Relaxed crystal structures

CaLuPt2P2 (P63/mmc), relaxed in r2SCAN:
{"group": "P6_3/mmc", "cell": {"a": 4.064, "c": 15.978}, "sites": [["Ca", "2b", 0, 0, 0.25], ["Lu", "2a", 0, 0, 0], ["Pt", "4f", "1/3", "2/3", 0.1178], ["P", "4f", "1/3", "2/3", 0.6194]]}

SrCaAu2P2 (P63/mmc), relaxed in r2SCAN:
{"group": "P6_3/mmc", "cell": {"a": 4.292, "c": 16.515}, "sites": [["Sr", "2b", 0, 0, 0.25], ["Ca", "2a", 0, 0, 0], ["Au", "4f", "1/3", "2/3", 0.1193], ["P", "4f", "1/3", "2/3", 0.6181]]}

CaGa2P2 (P63/mmc), relaxed in r2SCAN:
{"group": "P6_3/mmc", "cell": {"a": 3.84, "c": 16.396}, "sites": [["Ca", "2a", 0, 0, 0], ["Ga", "4f", "2/3", "1/3", 0.1754], ["P", "4f", "1/3", "2/3", 0.1154]]}

CaSn2P2 (P63/mmc), relaxed in r2SCAN:
{"group": "P6_3/mmc", "cell": {"a": 3.936, "c": 22.296}, "sites": [["Ca", "2a", 0, 0, 0], ["Sn", "4f", "2/3", "1/3", 0.1455], ["P", "4f", "1/3", "2/3", 0.0821]]}

Ca2MgAu3P3 (P63/mmc), relaxed in r2SCAN:
{"group": "P6_3/mmc", "cell": {"a": 4.23, "c": 22.932}, "sites": [["Mg", "2a", 0, 0, 0], ["Ca", "4e", 0, 0, 0.1633], ["Au", "4f", "1/3", "2/3", 0.0692], ["P", "4f", "2/3", "1/3", 0.0822], ["Au", "2d", "1/3", "2/3", 0.75], ["P", "2c", "1/3", "2/3", 0.25]]}

CaAl2P2 (P63/mmc), relaxed in PBEsol:
{"group": "P6_3/mmc", "cell": {"a": 3.809, "c": 16.677}, "sites": [["Ca", "2a", 0, 0, 0], ["Al", "4f", "2/3", "1/3", 0.1726], ["P", "4f", "1/3", "2/3", 0.1119]]}

Ca3AgAu2P3 (P63/mmc), relaxed in r2SCAN:
{"group": "P6_3/mmc", "cell": {"a": 4.282, "c": 23.592}, "sites": [["Ca", "2a", 0, 0, 0], ["Ca", "4e", 0, 0, 0.1669], ["Au", "4f", "1/3", "2/3", 0.0833], ["P", "4f", "2/3", "1/3", 0.0842], ["Ag", "2d", "1/3", "2/3", 0.75], ["P", "2c", "1/3", "2/3", 0.25]]}

CaAuP (P63/mmc), relaxed in PBEsol:
{"group": "P6_3/mmc", "cell": {"a": 4.232, "c": 7.833}, "sites": [["Ca", "2a", 0, 0, 0], ["Au", "2d", "1/3", "2/3", 0.75], ["P", "2c", "1/3", "2/3", 0.25]]}
